Relaxed structures: Fm-3m LiF(100) on I23 Bi12GeO20(100)

13 cells of LiF(100) on 1 of Bi12GeO20(100), with [05-1] along [001]; the film is strained by +0.0% and +0.0% in the plane and +0.2% along its normal. The learned potential PET-MAD placed the film on the substrate, for up to three pairs of terminations. DFT then relaxed up to 6 Å on each side of the interface, with the rest of the substrate held and the rest of the film rigid, and the same atoms of each slab alone.

The interface (48 Bi, 117 F, 4 Ge, 117 Li and 80 O atoms), relaxed in r2SCAN+rVV10:
366
Lattice="10.1127 0 0 0 10.1127 0 0 0 50.4" pbc="T T F"
O 3.459 5.045 6.561
O 6.66 5.066 6.564
Bi 5 3.392 7.017
Bi 5.116 6.715 7.018
Bi 6.849 0.262 7.062
Bi 3.261 9.844 7.066
O 7.903 2.098 7.386
O 2.202 8.006 7.381
O 0.222 3.726 7.518
O 9.889 6.387 7.518
O 5.136 1.267 7.708
O 4.972 8.838 7.714
Bi 1.959 4.95 8.064
Bi 8.158 5.164 8.07
Bi 9.818 1.906 8.33
O 3.146 3.088 8.265
O 6.968 7.024 8.269
Bi 0.289 8.207 8.331
O 2.481 0.173 8.931
O 7.629 9.938 8.931
O 5.867 3.922 9.029
O 4.243 6.187 9.027
Bi 3.268 1.909 10.063
O 8.792 2.553 10.104
Ge 5.055 5.056 10.127
O 1.318 7.559 10.102
Bi 6.843 8.205 10.064
O 1.328 2.568 10.35
Bi 6.854 1.759 10.367
O 8.782 7.541 10.353
Bi 3.256 8.353 10.366
O 3.977 4.139 11.156
O 6.13 5.974 11.16
O 7.649 0.158 11.59
O 2.467 9.956 11.588
Bi 0.152 1.771 12.028
Bi 8.288 4.904 11.973
Bi 1.825 5.208 11.973
Bi 9.961 8.342 12.028
O 7.036 3.077 12.183
O 3.077 7.036 12.183
O 4.934 1.349 12.703
O 5.179 8.764 12.703
O 9.99 3.708 12.759
O 0.123 6.405 12.759
O 1.98 1.98 13.28
O 8.133 8.133 13.28
Bi 5.208 3.286 13.434
Bi 4.904 6.827 13.434
Bi 3.231 0.152 13.489
Bi 6.881 9.961 13.489
O 2.557 4.934 13.911
O 7.556 5.179 13.911
O 9.09 1.023 14.236
O 1.023 9.09 14.236
O 6.405 2.5 15.137
Bi 1.771 3.231 15.107
Bi 8.342 6.881 15.107
O 3.708 7.613 15.137
Ge 0 0 15.259
O 3.708 2.5 15.382
Bi 8.342 3.231 15.411
Bi 1.771 6.881 15.411
O 6.405 7.613 15.382
O 1.023 1.023 16.282
O 9.09 9.09 16.282
O 7.556 4.934 16.608
O 2.557 5.179 16.608
Bi 6.881 0.152 17.03
Bi 3.231 9.961 17.03
Bi 4.904 3.286 17.084
Bi 5.208 6.827 17.084
O 8.133 1.98 17.239
O 1.98 8.133 17.239
O 5.179 1.349 17.816
O 0.123 3.708 17.759
O 9.99 6.405 17.759
O 4.934 8.764 17.816
O 3.077 3.077 18.336
O 7.036 7.036 18.336
Bi 9.961 1.771 18.491
Bi 1.825 4.904 18.545
Bi 8.288 5.208 18.545
Bi 0.152 8.342 18.491
O 2.5 0.123 18.967
O 7.613 9.99 18.967
O 6.079 4.033 19.293
O 4.033 6.079 19.293
Bi 3.286 1.825 20.163
O 8.764 2.557 20.193
O 1.349 7.556 20.193
Bi 6.827 8.288 20.163
Ge 5.056 5.056 20.316
O 1.349 2.557 20.438
O 8.764 7.556 20.438
Bi 6.827 1.825 20.468
Bi 3.286 8.288 20.468
O 3.97 4.074 21.317
O 6.142 6.037 21.318
O 7.577 0.171 21.719
O 2.534 9.94 21.72
Bi 8.095 4.925 22.05
Bi 2.018 5.187 22.048
Bi 0.147 1.731 22.088
Bi 9.964 8.382 22.088
O 6.883 3.204 22.156
O 3.23 6.907 22.154
O 4.978 1.322 22.922
O 5.133 8.792 22.921
O 9.656 3.545 23.029
O 0.458 6.568 23.028
O 1.983 2.05 23.294
O 8.129 8.063 23.294
Bi 3.283 0.096 23.684
Bi 6.829 10.018 23.684
Bi 5.156 3.216 23.809
Bi 4.955 6.897 23.806
O 2.517 5.048 24.102
O 7.595 5.065 24.104
O 9.199 1.149 24.201
O 0.912 8.964 24.204
O 6.717 2.351 24.956
Bi 8.551 3.248 25.007
Bi 1.559 6.865 25.006
O 3.394 7.761 24.953
Ge 10.111 0.001 25.21
Bi 1.854 2.943 25.235
Bi 8.256 7.172 25.237
O 3.798 2.396 25.458
O 6.311 7.719 25.457
O 1.245 0.928 25.963
O 8.861 9.189 25.963
Li 3.687 2.284 27.643
Li 6.418 7.834 27.639
F 7.803 3.541 27.776
F 10.109 5.061 27.833
F 2.302 6.58 27.78
Li 1.251 0.763 27.873
F 9.278 1.237 27.911
Li 7.339 1.506 27.945
F 1.586 2.815 27.906
Li 5.816 3.881 27.932
F 3.886 4.314 27.874
F 6.218 5.806 27.875
Li 4.29 6.238 27.933
F 8.518 7.305 27.905
Li 2.765 8.613 27.946
F 0.826 8.883 27.911
Li 8.852 9.355 27.872
Li 5.052 0.003 27.998
F 3.182 0.398 27.969
F 5.498 1.961 27.975
F 4.607 8.16 27.974
F 6.923 9.722 27.968
Li 9.74 3.106 28.068
Li 1.98 4.693 28.071
Li 8.124 5.426 28.072
Li 0.366 7.013 28.067
Li 3.127 0.422 29.899
F 1.163 0.794 29.89
Li 9.326 1.151 29.888
F 7.397 1.576 29.928
Li 5.433 1.948 29.914
F 3.511 2.358 29.942
Li 1.61 2.705 29.912
F 9.722 3.137 29.928
F 5.851 3.907 29.909
Li 3.905 4.257 29.892
F 1.936 4.695 29.935
F 8.169 5.426 29.935
Li 6.199 5.863 29.892
F 4.254 6.214 29.909
F 0.382 6.984 29.929
Li 8.495 7.413 29.913
F 6.593 7.763 29.943
Li 4.672 8.171 29.913
F 2.707 8.545 29.928
Li 0.777 8.968 29.888
F 8.941 9.326 29.89
Li 6.977 9.696 29.899
F 5.052 0.004 29.961
Li 7.757 3.484 29.969
Li 10.108 5.06 29.971
Li 2.348 6.636 29.966
Li 5.051 0.003 31.911
F 3.102 0.396 31.912
Li 1.164 0.781 31.901
F 9.335 1.169 31.901
Li 7.384 1.547 31.91
F 5.448 1.956 31.917
Li 3.505 2.337 31.909
F 1.552 2.729 31.906
Li 9.725 3.106 31.919
F 7.778 3.504 31.918
Li 5.825 3.896 31.915
F 3.888 4.287 31.912
Li 1.949 4.668 31.922
F 10.108 5.061 31.92
Li 8.154 5.452 31.923
F 6.216 5.834 31.912
Li 4.278 6.224 31.915
F 2.327 6.617 31.918
Li 0.379 7.014 31.919
F 8.552 7.392 31.907
Li 6.598 7.782 31.909
F 4.657 8.166 31.917
Li 2.719 8.572 31.91
F 0.769 8.952 31.901
Li 8.94 9.339 31.901
F 7.003 9.725 31.912
F 5.052 0.005 33.902
Li 3.107 0.393 33.902
F 1.162 0.782 33.902
Li 9.33 1.171 33.902
F 7.386 1.56 33.902
Li 5.441 1.949 33.902
F 3.496 2.338 33.902
Li 1.551 2.727 33.902
F 9.719 3.116 33.902
Li 7.775 3.505 33.902
F 5.83 3.894 33.902
Li 3.885 4.283 33.902
F 1.94 4.672 33.902
Li 10.108 5.061 33.902
F 8.164 5.45 33.902
Li 6.219 5.839 33.902
F 4.274 6.228 33.902
Li 2.329 6.617 33.902
F 0.385 7.006 33.902
Li 8.553 7.395 33.902
F 6.608 7.784 33.902
Li 4.663 8.172 33.902
F 2.718 8.561 33.902
Li 0.773 8.95 33.902
F 8.941 9.339 33.902
Li 6.997 9.728 33.902
Li 5.052 0.005 35.89
F 3.107 0.393 35.89
Li 1.162 0.782 35.89
F 9.33 1.171 35.89
Li 7.386 1.56 35.89
F 5.441 1.949 35.89
Li 3.496 2.338 35.89
F 1.551 2.727 35.89
Li 9.719 3.116 35.89
F 7.775 3.505 35.89
Li 5.83 3.894 35.89
F 3.885 4.283 35.89
Li 1.94 4.672 35.89
F 10.108 5.061 35.89
Li 8.164 5.45 35.89
F 6.219 5.839 35.89
Li 4.274 6.228 35.89
F 2.329 6.617 35.89
Li 0.385 7.006 35.89
F 8.553 7.395 35.89
Li 6.608 7.784 35.89
F 4.663 8.172 35.89
Li 2.718 8.561 35.89
F 0.773 8.95 35.89
Li 8.941 9.339 35.89
F 6.997 9.728 35.89
F 5.052 0.005 37.878
Li 3.107 0.393 37.878
F 1.162 0.782 37.878
Li 9.33 1.171 37.878
F 7.386 1.56 37.878
Li 5.441 1.949 37.878
F 3.496 2.338 37.878
Li 1.551 2.727 37.878
F 9.719 3.116 37.878
Li 7.775 3.505 37.878
F 5.83 3.894 37.878
Li 3.885 4.283 37.878
F 1.94 4.672 37.878
Li 10.108 5.061 37.878
F 8.164 5.45 37.878
Li 6.219 5.839 37.878
F 4.274 6.228 37.878
Li 2.329 6.617 37.878
F 0.385 7.006 37.878
Li 8.553 7.395 37.878
F 6.608 7.784 37.878
Li 4.663 8.172 37.878
F 2.718 8.561 37.878
Li 0.773 8.95 37.878
F 8.941 9.339 37.878
Li 6.997 9.728 37.878
Li 5.052 0.005 39.865
F 3.107 0.393 39.865
Li 1.162 0.782 39.865
F 9.33 1.171 39.865
Li 7.386 1.56 39.865
F 5.441 1.949 39.865
Li 3.496 2.338 39.865
F 1.551 2.727 39.865
Li 9.719 3.116 39.865
F 7.775 3.505 39.865
Li 5.83 3.894 39.865
F 3.885 4.283 39.865
Li 1.94 4.672 39.865
F 10.108 5.061 39.865
Li 8.164 5.45 39.865
F 6.219 5.839 39.865
Li 4.274 6.228 39.865
F 2.329 6.617 39.865
Li 0.385 7.006 39.865
F 8.553 7.395 39.865
Li 6.608 7.784 39.865
F 4.663 8.172 39.865
Li 2.718 8.561 39.865
F 0.773 8.95 39.865
Li 8.941 9.339 39.865
F 6.997 9.728 39.865
F 5.054 0.004 41.855
Li 3.112 0.392 41.865
F 1.165 0.782 41.855
Li 9.335 1.17 41.865
F 7.388 1.56 41.855
Li 5.446 1.948 41.865
F 3.498 2.338 41.855
Li 1.556 2.726 41.865
F 9.722 3.116 41.855
Li 7.779 3.504 41.865
F 5.832 3.894 41.855
Li 3.89 4.281 41.865
F 1.943 4.672 41.855
Li 0 5.059 41.865
F 8.166 5.45 41.855
Li 6.223 5.837 41.865
F 4.276 6.228 41.855
Li 2.334 6.615 41.865
F 0.387 7.005 41.855
Li 8.557 7.393 41.865
F 6.61 7.783 41.855
Li 4.668 8.171 41.865
F 2.72 8.561 41.855
Li 0.778 8.949 41.865
F 8.944 9.339 41.855
Li 7.001 9.727 41.865
Li 5.054 0.005 43.799
Li 1.165 0.783 43.799
Li 7.388 1.561 43.799
Li 3.499 2.339 43.799
Li 9.722 3.117 43.799
Li 5.832 3.895 43.799
Li 1.943 4.673 43.799
Li 8.166 5.45 43.799
Li 4.277 6.228 43.799
Li 0.387 7.006 43.799
Li 6.61 7.784 43.799
Li 2.721 8.562 43.799
Li 8.944 9.34 43.799
F 3.111 0.392 43.881
F 9.334 1.17 43.881
F 5.445 1.948 43.881
F 1.555 2.726 43.881
F 7.778 3.504 43.881
F 3.889 4.282 43.881
F -0.001 5.06 43.881
F 6.223 5.838 43.881
F 2.333 6.616 43.881
F 8.556 7.394 43.881
F 4.667 8.171 43.881
F 0.777 8.949 43.881
F 7 9.727 43.881

The strained slab of Fm-3m LiF(100) alone (117 F and 117 Li atoms), relaxed in r2SCAN+rVV10:
234
Lattice="10.1127 0 0 0 10.1127 0 0 0 30.24" pbc="T T F"
F 8.147 0.424 7.143
F 4.257 1.202 7.143
F 0.367 1.98 7.143
F 6.591 2.758 7.143
F 2.701 3.535 7.143
F 8.924 4.314 7.143
F 5.035 5.091 7.143
F 1.146 5.869 7.143
F 7.368 6.647 7.143
F 3.479 7.425 7.143
F 9.702 8.203 7.143
F 5.813 8.981 7.143
F 1.924 9.759 7.143
Li 10.091 0.034 7.202
Li 6.202 0.811 7.202
Li 2.314 1.589 7.203
Li 8.535 2.367 7.203
Li 4.648 3.145 7.203
Li 0.758 3.923 7.202
Li 6.98 4.7 7.202
Li 3.09 5.477 7.202
Li 9.314 6.256 7.201
Li 5.424 7.034 7.202
Li 1.536 7.812 7.202
Li 7.758 8.589 7.202
Li 3.869 9.369 7.202
Li 8.146 0.423 9.142
Li 4.257 1.201 9.144
Li 0.367 1.979 9.142
Li 6.59 2.757 9.149
Li 2.701 3.535 9.144
Li 8.924 4.313 9.143
Li 5.034 5.091 9.144
Li 1.144 5.868 9.143
Li 7.368 6.646 9.144
Li 3.479 7.425 9.142
Li 9.701 8.202 9.143
Li 5.812 8.98 9.143
Li 1.923 9.757 9.143
F 10.091 0.035 9.155
F 6.202 0.813 9.156
F 2.312 1.591 9.155
F 8.535 2.369 9.156
F 4.646 3.147 9.156
F 0.756 3.925 9.155
F 6.98 4.703 9.156
F 3.09 5.48 9.156
F 9.313 6.258 9.155
F 5.424 7.037 9.155
F 1.534 7.814 9.155
F 7.758 8.592 9.155
F 3.868 9.37 9.155
Li 10.09 0.035 11.143
F 8.146 0.425 11.143
Li 6.201 0.811 11.143
F 4.257 1.203 11.143
Li 2.311 1.59 11.144
F 0.367 1.981 11.143
Li 8.535 2.369 11.144
F 6.59 2.759 11.143
Li 4.643 3.147 11.143
F 2.701 3.536 11.143
Li 0.756 3.924 11.144
F 8.924 4.314 11.143
Li 6.98 4.703 11.144
F 5.034 5.093 11.143
Li 3.089 5.482 11.143
F 1.145 5.87 11.143
Li 9.313 6.258 11.143
F 7.368 6.648 11.143
Li 5.423 7.036 11.143
F 3.479 7.426 11.143
Li 1.533 7.815 11.143
F 9.702 8.204 11.143
Li 7.757 8.592 11.144
F 5.812 8.982 11.143
Li 3.867 9.37 11.144
F 1.923 9.76 11.143
F 10.09 0.037 13.134
Li 8.145 0.426 13.134
F 6.201 0.815 13.134
Li 4.256 1.204 13.134
F 2.311 1.593 13.134
Li 0.366 1.982 13.134
F 8.534 2.37 13.134
Li 6.59 2.759 13.134
F 4.645 3.148 13.134
Li 2.7 3.537 13.134
F 0.755 3.926 13.134
Li 8.923 4.315 13.134
F 6.979 4.704 13.134
Li 5.034 5.093 13.134
F 3.089 5.482 13.134
Li 1.144 5.871 13.134
F 9.312 6.26 13.134
Li 7.368 6.649 13.134
F 5.423 7.038 13.134
Li 3.478 7.427 13.134
F 1.533 7.816 13.134
Li 9.701 8.205 13.134
F 7.756 8.594 13.134
Li 5.812 8.983 13.134
F 3.867 9.372 13.134
Li 1.922 9.761 13.134
Li 10.09 0.037 15.122
F 8.145 0.426 15.122
Li 6.201 0.815 15.122
F 4.256 1.204 15.122
Li 2.311 1.593 15.122
F 0.366 1.982 15.122
Li 8.534 2.37 15.122
F 6.59 2.759 15.122
Li 4.645 3.148 15.122
F 2.7 3.537 15.122
Li 0.755 3.926 15.122
F 8.923 4.315 15.122
Li 6.979 4.704 15.122
F 5.034 5.093 15.122
Li 3.089 5.482 15.122
F 1.144 5.871 15.122
Li 9.312 6.26 15.122
F 7.368 6.649 15.122
Li 5.423 7.038 15.122
F 3.478 7.427 15.122
Li 1.533 7.816 15.122
F 9.701 8.205 15.122
Li 7.756 8.594 15.122
F 5.812 8.983 15.122
Li 3.867 9.372 15.122
F 1.922 9.761 15.122
F 10.09 0.037 17.109
Li 8.145 0.426 17.109
F 6.201 0.815 17.109
Li 4.256 1.204 17.109
F 2.311 1.593 17.109
Li 0.366 1.982 17.109
F 8.534 2.37 17.109
Li 6.59 2.759 17.109
F 4.645 3.148 17.109
Li 2.7 3.537 17.109
F 0.755 3.926 17.109
Li 8.923 4.315 17.109
F 6.979 4.704 17.109
Li 5.034 5.093 17.109
F 3.089 5.482 17.109
Li 1.144 5.871 17.109
F 9.312 6.26 17.109
Li 7.368 6.649 17.109
F 5.423 7.038 17.109
Li 3.478 7.427 17.109
F 1.533 7.816 17.109
Li 9.701 8.205 17.109
F 7.756 8.594 17.109
Li 5.812 8.983 17.109
F 3.867 9.372 17.109
Li 1.922 9.761 17.109
Li 10.09 0.037 19.097
F 8.145 0.426 19.097
Li 6.201 0.815 19.097
F 4.256 1.204 19.097
Li 2.311 1.593 19.097
F 0.366 1.982 19.097
Li 8.534 2.37 19.097
F 6.59 2.759 19.097
Li 4.645 3.148 19.097
F 2.7 3.537 19.097
Li 0.755 3.926 19.097
F 8.923 4.315 19.097
Li 6.979 4.704 19.097
F 5.034 5.093 19.097
Li 3.089 5.482 19.097
F 1.144 5.871 19.097
Li 9.312 6.26 19.097
F 7.368 6.649 19.097
Li 5.423 7.038 19.097
F 3.478 7.427 19.097
Li 1.533 7.816 19.097
F 9.701 8.205 19.097
Li 7.756 8.594 19.097
F 5.812 8.983 19.097
Li 3.867 9.372 19.097
F 1.922 9.761 19.097
F 10.092 0.037 21.086
Li 8.15 0.424 21.097
F 6.203 0.815 21.086
Li 4.261 1.202 21.097
F 2.313 1.592 21.086
Li 0.371 1.98 21.097
F 8.537 2.37 21.086
Li 6.594 2.758 21.097
F 4.647 3.148 21.086
Li 2.705 3.536 21.097
F 0.758 3.926 21.086
Li 8.928 4.314 21.097
F 6.981 4.704 21.086
Li 5.039 5.092 21.097
F 3.091 5.482 21.086
Li 1.149 5.87 21.097
F 9.315 6.26 21.086
Li 7.372 6.647 21.097
F 5.425 7.038 21.086
Li 3.483 7.425 21.097
F 1.536 7.816 21.086
Li 9.706 8.203 21.097
F 7.759 8.594 21.086
Li 5.816 8.981 21.097
F 3.869 9.371 21.086
Li 1.927 9.759 21.097
Li 10.093 0.037 23.031
Li 6.203 0.815 23.031
Li 2.314 1.593 23.031
Li 8.537 2.371 23.031
Li 4.647 3.149 23.031
Li 0.758 3.927 23.031
Li 6.981 4.705 23.031
Li 3.092 5.483 23.031
Li 9.315 6.261 23.031
Li 5.425 7.039 23.031
Li 1.536 7.816 23.031
Li 7.759 8.594 23.031
Li 3.87 9.372 23.031
F 8.149 0.425 23.113
F 4.26 1.203 23.113
F 0.37 1.98 23.113
F 6.593 2.758 23.113
F 2.704 3.536 23.113
F 8.927 4.314 23.113
F 5.038 5.092 23.113
F 1.148 5.87 23.113
F 7.371 6.648 23.113
F 3.482 7.426 23.113
F 9.705 8.204 23.113
F 5.816 8.982 23.113
F 1.926 9.759 23.113

The interface (48 Bi, 117 F, 4 Ge, 117 Li and 80 O atoms), relaxed in r2SCAN+rVV10:
366
Lattice="10.1127 0 0 0 10.1127 0 0 0 51.2" pbc="T T F"
O 8.972 1.001 6.761
O 1.145 9.11 6.765
Ge 0.001 0 7.601
Bi 8.149 2.859 7.598
Bi 1.971 7.251 7.593
O 6.221 2.245 7.657
O 3.896 7.87 7.663
Bi 1.538 3.21 7.98
Bi 8.581 6.895 7.98
O 3.36 2.311 8.166
O 6.755 7.786 8.165
O 0.919 1.095 8.672
O 9.195 9.016 8.67
O 7.653 5.002 8.828
O 2.462 5.104 8.827
Bi 4.951 3.212 9.241
Bi 5.166 6.891 9.245
Bi 6.803 0.087 9.291
Bi 3.314 10.018 9.292
O 8.195 2.045 9.575
O 1.918 8.063 9.572
O 0.509 3.506 9.913
O 9.601 6.607 9.915
O 5.13 1.319 10.16
O 4.985 8.787 10.162
Bi 9.955 1.7 10.842
Bi 0.159 8.413 10.841
O 3.253 3.267 10.866
Bi 2.003 4.959 10.887
Bi 8.112 5.151 10.889
O 6.859 6.84 10.868
O 2.491 0.169 11.242
O 7.625 9.943 11.241
O 3.967 6.046 11.649
O 6.146 4.064 11.652
Bi 3.286 1.825 12.491
O 8.764 2.557 12.52
O 1.349 7.556 12.52
Bi 6.827 8.288 12.491
Ge 5.056 5.056 12.643
Bi 6.827 1.825 12.795
O 1.349 2.557 12.766
O 8.764 7.556 12.766
Bi 3.286 8.288 12.795
O 4.033 4.033 13.666
O 6.079 6.079 13.666
O 7.613 0.123 13.992
O 2.5 9.99 13.992
Bi 8.288 4.904 14.413
Bi 1.825 5.208 14.413
Bi 0.152 1.771 14.468
Bi 9.961 8.342 14.468
O 7.036 3.077 14.623
O 3.077 7.036 14.623
O 4.934 1.349 15.143
O 5.179 8.764 15.143
O 9.99 3.708 15.199
O 0.123 6.405 15.199
O 1.98 1.98 15.72
O 8.133 8.133 15.72
Bi 3.231 0.152 15.929
Bi 5.208 3.286 15.874
Bi 4.904 6.827 15.874
Bi 6.881 9.961 15.929
O 2.557 4.934 16.351
O 7.556 5.179 16.351
O 9.09 1.023 16.676
O 1.023 9.09 16.676
Bi 1.771 3.231 17.547
Bi 8.342 6.881 17.547
O 6.405 2.5 17.577
O 3.708 7.613 17.577
Ge 0 0 17.699
O 3.708 2.5 17.822
O 6.405 7.613 17.822
Bi 8.342 3.231 17.851
Bi 1.771 6.881 17.851
O 1.023 1.023 18.722
O 9.09 9.09 18.722
O 7.556 4.934 19.048
O 2.557 5.179 19.048
Bi 6.881 0.152 19.47
Bi 4.904 3.286 19.524
Bi 5.208 6.827 19.524
Bi 3.231 9.961 19.47
O 8.133 1.98 19.679
O 1.98 8.133 19.679
O 0.123 3.708 20.199
O 9.99 6.405 20.199
O 5.179 1.349 20.256
O 4.934 8.764 20.256
O 3.077 3.077 20.776
O 7.036 7.036 20.776
Bi 9.961 1.771 20.931
Bi 0.152 8.342 20.931
Bi 1.825 4.904 20.985
Bi 8.288 5.208 20.985
O 2.442 0.16 21.356
O 7.671 9.958 21.356
O 6.131 4.122 21.765
O 3.98 5.995 21.769
Bi 3.298 1.75 22.588
O 8.79 2.611 22.575
O 1.327 7.509 22.577
Bi 6.821 8.364 22.586
Bi 6.89 1.854 22.822
Ge 5.057 5.057 22.776
Bi 3.228 8.266 22.818
O 1.406 2.552 23.038
O 8.718 7.564 23.015
O 4.222 3.943 23.876
O 5.894 6.17 23.875
O 7.675 0.121 23.966
O 2.447 10.002 23.972
O 6.985 2.95 24.696
O 3.133 7.172 24.689
Bi 0.392 1.844 24.793
Bi 8.229 4.791 24.82
Bi 1.89 5.334 24.812
Bi 9.726 8.274 24.774
O 4.837 1.292 25.066
O 5.275 8.825 25.055
O 9.993 3.712 25.539
O 0.124 6.41 25.529
Bi 5.097 3.344 25.828
Bi 5.023 6.77 25.827
Bi 3.312 0.071 25.862
Bi 6.812 10.028 25.856
O 2.121 1.85 26.01
O 7.98 8.238 25.961
O 6.78 4.993 26.307
O 3.331 5.133 26.306
Li 2.194 1.707 28.274
Li 7.01 4.782 28.259
Li 3.067 5.382 28.252
F 8.147 0.402 28.445
F 4.269 1.184 28.368
F 6.542 2.706 28.412
Li 0.72 3.928 28.413
Li 9.349 6.247 28.406
F 3.534 7.459 28.414
Li 7.866 8.476 28.39
F 5.807 8.984 28.379
F 1.926 9.761 28.435
F 0.299 1.961 28.464
Li 8.528 2.414 28.53
F 8.914 4.321 28.476
F 1.16 5.853 28.475
Li 1.545 7.755 28.531
F 9.768 8.209 28.473
Li 10.096 0.027 28.586
F 2.7 3.495 28.575
F 5.038 5.084 28.56
F 7.364 6.675 28.579
Li 6.199 0.832 28.655
Li 4.585 3.166 28.72
Li 5.476 7.004 28.724
Li 3.87 9.335 28.66
Li 8.914 4.334 30.447
Li 1.159 5.835 30.445
F 10.093 0.03 30.493
Li 8.159 0.404 30.489
F 6.186 0.803 30.502
Li 4.208 1.202 30.539
F 2.307 1.571 30.494
Li 0.373 1.992 30.466
F 8.512 2.354 30.476
Li 6.609 2.795 30.512
F 4.653 3.113 30.546
Li 2.653 3.542 30.49
F 0.734 3.912 30.489
F 6.977 4.692 30.52
Li 5.034 5.083 30.512
F 3.095 5.477 30.52
F 9.336 6.261 30.49
Li 7.413 6.617 30.496
F 5.417 7.059 30.55
Li 3.461 7.373 30.516
F 1.562 7.819 30.477
Li 9.71 8.176 30.475
F 7.764 8.601 30.485
Li 5.855 8.972 30.547
F 3.885 9.369 30.503
Li 1.914 9.776 30.485
Li 10.093 0.031 32.487
F 8.147 0.419 32.483
Li 6.205 0.815 32.503
F 4.253 1.191 32.498
Li 2.298 1.589 32.489
F 0.361 1.973 32.483
Li 8.54 2.369 32.484
F 6.593 2.747 32.496
Li 4.641 3.144 32.508
F 2.693 3.526 32.492
Li 0.745 3.923 32.481
F 8.924 4.308 32.487
Li 6.988 4.699 32.488
F 5.036 5.086 32.5
Li 3.082 5.47 32.487
F 1.147 5.866 32.487
Li 9.326 6.247 32.481
F 7.378 6.648 32.491
Li 5.428 7.027 32.509
F 3.478 7.426 32.497
Li 1.532 7.804 32.485
F 9.709 8.201 32.482
Li 7.772 8.583 32.49
F 5.819 8.983 32.498
Li 3.863 9.359 32.504
F 1.924 9.753 32.484
F 10.092 0.031 34.482
Li 8.147 0.42 34.482
F 6.202 0.809 34.482
Li 4.257 1.198 34.482
F 2.313 1.587 34.482
Li 0.368 1.976 34.482
F 8.536 2.365 34.482
Li 6.591 2.754 34.482
F 4.646 3.143 34.482
Li 2.702 3.532 34.482
F 0.757 3.921 34.482
Li 8.925 4.309 34.482
F 6.98 4.698 34.482
Li 5.035 5.087 34.482
F 3.091 5.476 34.482
Li 1.146 5.865 34.482
F 9.314 6.254 34.482
Li 7.369 6.643 34.482
F 5.424 7.032 34.482
Li 3.479 7.421 34.482
F 1.535 7.81 34.482
Li 9.703 8.199 34.482
F 7.758 8.588 34.482
Li 5.813 8.977 34.482
F 3.868 9.366 34.482
Li 1.924 9.755 34.482
Li 10.092 0.031 36.47
F 8.147 0.42 36.47
Li 6.202 0.809 36.47
F 4.257 1.198 36.47
Li 2.313 1.587 36.47
F 0.368 1.976 36.47
Li 8.536 2.365 36.47
F 6.591 2.754 36.47
Li 4.646 3.143 36.47
F 2.702 3.532 36.47
Li 0.757 3.921 36.47
F 8.925 4.309 36.47
Li 6.98 4.698 36.47
F 5.035 5.087 36.47
Li 3.091 5.476 36.47
F 1.146 5.865 36.47
Li 9.314 6.254 36.47
F 7.369 6.643 36.47
Li 5.424 7.032 36.47
F 3.479 7.421 36.47
Li 1.535 7.81 36.47
F 9.703 8.199 36.47
Li 7.758 8.588 36.47
F 5.813 8.977 36.47
Li 3.868 9.366 36.47
F 1.924 9.755 36.47
F 10.092 0.031 38.457
Li 8.147 0.42 38.457
F 6.202 0.809 38.457
Li 4.257 1.198 38.457
F 2.313 1.587 38.457
Li 0.368 1.976 38.457
F 8.536 2.365 38.457
Li 6.591 2.754 38.457
F 4.646 3.143 38.457
Li 2.702 3.532 38.457
F 0.757 3.921 38.457
Li 8.925 4.309 38.457
F 6.98 4.698 38.457
Li 5.035 5.087 38.457
F 3.091 5.476 38.457
Li 1.146 5.865 38.457
F 9.314 6.254 38.457
Li 7.369 6.643 38.457
F 5.424 7.032 38.457
Li 3.479 7.421 38.457
F 1.535 7.81 38.457
Li 9.703 8.199 38.457
F 7.758 8.588 38.457
Li 5.813 8.977 38.457
F 3.868 9.366 38.457
Li 1.924 9.755 38.457
Li 10.092 0.031 40.445
F 8.147 0.42 40.445
Li 6.202 0.809 40.445
F 4.257 1.198 40.445
Li 2.313 1.587 40.445
F 0.368 1.976 40.445
Li 8.536 2.365 40.445
F 6.591 2.754 40.445
Li 4.646 3.143 40.445
F 2.702 3.532 40.445
Li 0.757 3.921 40.445
F 8.925 4.309 40.445
Li 6.98 4.698 40.445
F 5.035 5.087 40.445
Li 3.091 5.476 40.445
F 1.146 5.865 40.445
Li 9.314 6.254 40.445
F 7.369 6.643 40.445
Li 5.424 7.032 40.445
F 3.479 7.421 40.445
Li 1.535 7.81 40.445
F 9.703 8.199 40.445
Li 7.758 8.588 40.445
F 5.813 8.977 40.445
Li 3.868 9.366 40.445
F 1.924 9.755 40.445
F 10.094 0.031 42.434
Li 8.152 0.418 42.445
F 6.204 0.809 42.434
Li 4.262 1.196 42.445
F 2.315 1.587 42.434
Li 0.373 1.974 42.445
F 8.538 2.365 42.434
Li 6.596 2.752 42.445
F 4.649 3.142 42.434
Li 2.706 3.53 42.445
F 0.759 3.92 42.434
Li 8.93 4.308 42.445
F 6.982 4.698 42.434
Li 5.04 5.086 42.445
F 3.093 5.476 42.434
Li 1.151 5.864 42.445
F 9.316 6.254 42.434
Li 7.374 6.642 42.445
F 5.426 7.032 42.434
Li 3.484 7.42 42.445
F 1.537 7.81 42.434
Li 9.707 8.197 42.445
F 7.76 8.588 42.434
Li 5.818 8.975 42.445
F 3.871 9.366 42.434
Li 1.928 9.753 42.445
Li 10.094 0.032 44.379
Li 6.205 0.809 44.379
Li 2.315 1.587 44.379
Li 8.538 2.365 44.379
Li 4.649 3.143 44.379
Li 0.759 3.921 44.379
Li 6.982 4.699 44.379
Li 3.093 5.477 44.379
Li 9.316 6.255 44.379
Li 5.427 7.033 44.379
Li 1.537 7.811 44.379
Li 7.76 8.588 44.379
Li 3.871 9.366 44.379
F 8.151 0.419 44.461
F 4.261 1.197 44.461
F 0.372 1.975 44.461
F 6.595 2.753 44.461
F 2.705 3.53 44.461
F 8.928 4.308 44.461
F 5.039 5.086 44.461
F 1.149 5.864 44.461
F 7.373 6.642 44.461
F 3.483 7.42 44.461
F 9.706 8.198 44.461
F 5.817 8.976 44.461
F 1.927 9.754 44.461
